Relaxed structures: Cu(001) on Sr-ended SrHfO3(010) (orthorhombic perovskite structure)

The metal film is strained to fit the substrate, and the learned potential PET-MAD placed it. DFT then relaxed the substrate's upper half and the film's two nearest planes, with the rest of the film rigid.

The substrate's slab alone (16 Hf, 48 O and 16 Sr atoms), relaxed in r2SCAN+rVV10:
80
Lattice="5.7537 0 0 0 23.1242 0 0 0 25.1551" pbc="T T F"
O 1.549 1.549 5.503
O 1.328 4.439 5.5
O 1.549 7.33 5.503
O 1.328 10.22 5.5
O 1.549 13.111 5.503
O 1.328 16.001 5.5
O 1.549 18.892 5.503
O 1.328 21.782 5.5
Hf 0.057 2.867 5.801
Hf 2.821 5.758 5.801
Hf 0.057 8.648 5.801
Hf 2.821 11.539 5.801
Hf 0.057 14.429 5.801
Hf 2.821 17.32 5.801
Hf 0.057 20.21 5.801
Hf 2.821 23.101 5.801
O 4.392 1.367 6.042
O 4.238 4.258 6.043
O 4.392 7.149 6.042
O 4.238 10.039 6.043
O 4.392 12.93 6.042
O 4.238 15.82 6.043
O 4.392 18.711 6.042
O 4.238 21.601 6.043
O 2.471 0.087 7.725
Sr 2.909 2.738 7.725
O 0.405 2.977 7.725
Sr 5.721 5.629 7.725
O 2.471 5.868 7.725
Sr 2.909 8.519 7.725
O 0.405 8.758 7.725
Sr 5.721 11.41 7.725
O 2.471 11.649 7.725
Sr 2.909 14.3 7.725
O 0.405 14.539 7.725
Sr 5.721 17.191 7.725
O 2.471 17.43 7.725
Sr 2.909 20.082 7.725
O 0.405 20.32 7.725
Sr 5.721 22.972 7.725
O 4.568 1.202 9.551
O 4.065 4.093 9.552
O 4.568 6.984 9.551
O 4.065 9.874 9.552
O 4.568 12.764 9.551
O 4.065 15.655 9.552
O 4.568 18.546 9.551
O 4.065 21.436 9.552
Hf 2.862 0.028 9.819
Hf 0.018 2.92 9.819
Hf 2.862 5.809 9.819
Hf 0.018 8.701 9.819
Hf 2.862 11.591 9.819
Hf 0.018 14.482 9.819
Hf 2.862 17.372 9.819
Hf 0.018 20.263 9.819
O 1.714 1.733 10.037
O 1.167 4.623 10.038
O 1.714 7.514 10.037
O 1.167 10.404 10.038
O 1.714 13.295 10.037
O 1.167 16.185 10.038
O 1.714 19.076 10.037
O 1.167 21.966 10.038
Sr 5.637 0.222 11.659
Sr 2.996 3.112 11.659
Sr 5.637 6.003 11.659
Sr 2.996 8.893 11.659
Sr 5.637 11.784 11.659
Sr 2.996 14.674 11.659
Sr 5.637 17.565 11.659
Sr 2.996 20.455 11.659
O 5.416 2.755 11.81
O 3.22 5.645 11.81
O 5.416 8.536 11.81
O 3.22 11.426 11.81
O 5.416 14.317 11.81
O 3.22 17.207 11.81
O 5.416 20.098 11.81
O 3.22 22.988 11.81

The strained film alone (84 Cu atoms), relaxed in r2SCAN+rVV10:
84
Lattice="5.7537 0 0 0 23.1242 0 0 0 25.1551" pbc="T T F"
Cu 3.957 0.107 14.054
Cu 0.395 1.208 14.054
Cu 2.587 2.309 14.054
Cu 4.779 3.41 14.054
Cu 1.217 4.512 14.054
Cu 3.409 5.613 14.054
Cu 5.601 6.714 14.054
Cu 2.039 7.815 14.054
Cu 4.231 8.916 14.054
Cu 0.669 10.017 14.054
Cu 2.861 11.119 14.054
Cu 5.053 12.22 14.054
Cu 1.491 13.321 14.054
Cu 3.683 14.422 14.054
Cu 0.121 15.523 14.054
Cu 2.313 16.624 14.054
Cu 4.505 17.725 14.054
Cu 0.943 18.827 14.054
Cu 3.135 19.928 14.054
Cu 5.327 21.029 14.054
Cu 1.765 22.13 14.054
Cu 2.176 0.658 15.808
Cu 4.368 1.759 15.808
Cu 0.806 2.86 15.808
Cu 2.998 3.961 15.808
Cu 5.19 5.062 15.808
Cu 1.628 6.164 15.808
Cu 3.82 7.265 15.808
Cu 0.258 8.366 15.808
Cu 2.45 9.467 15.808
Cu 4.642 10.568 15.808
Cu 1.08 11.669 15.808
Cu 3.272 12.77 15.808
Cu 5.464 13.872 15.808
Cu 1.902 14.973 15.808
Cu 4.094 16.074 15.808
Cu 0.532 17.175 15.808
Cu 2.724 18.276 15.808
Cu 4.916 19.377 15.808
Cu 1.354 20.478 15.808
Cu 3.546 21.58 15.808
Cu 5.738 22.681 15.808
Cu 3.957 0.107 17.636
Cu 0.395 1.209 17.636
Cu 2.587 2.31 17.636
Cu 4.779 3.411 17.636
Cu 1.217 4.512 17.636
Cu 3.409 5.613 17.636
Cu 5.601 6.714 17.636
Cu 2.039 7.816 17.636
Cu 4.231 8.917 17.636
Cu 0.669 10.018 17.636
Cu 2.861 11.119 17.636
Cu 5.053 12.22 17.636
Cu 1.491 13.321 17.636
Cu 3.683 14.422 17.636
Cu 0.121 15.524 17.636
Cu 2.313 16.625 17.636
Cu 4.505 17.726 17.636
Cu 0.943 18.827 17.636
Cu 3.135 19.928 17.636
Cu 5.327 21.029 17.636
Cu 1.765 22.131 17.636
Cu 2.176 0.658 19.416
Cu 4.368 1.759 19.416
Cu 0.806 2.86 19.416
Cu 2.998 3.961 19.416
Cu 5.19 5.063 19.416
Cu 1.628 6.164 19.416
Cu 3.82 7.265 19.416
Cu 0.258 8.366 19.416
Cu 2.45 9.467 19.416
Cu 4.642 10.568 19.416
Cu 1.08 11.67 19.416
Cu 3.272 12.771 19.416
Cu 5.464 13.872 19.416
Cu 1.902 14.973 19.416
Cu 4.094 16.074 19.416
Cu 0.532 17.175 19.416
Cu 2.724 18.276 19.416
Cu 4.916 19.378 19.416
Cu 1.354 20.479 19.416
Cu 3.546 21.58 19.416
Cu 5.738 22.681 19.416
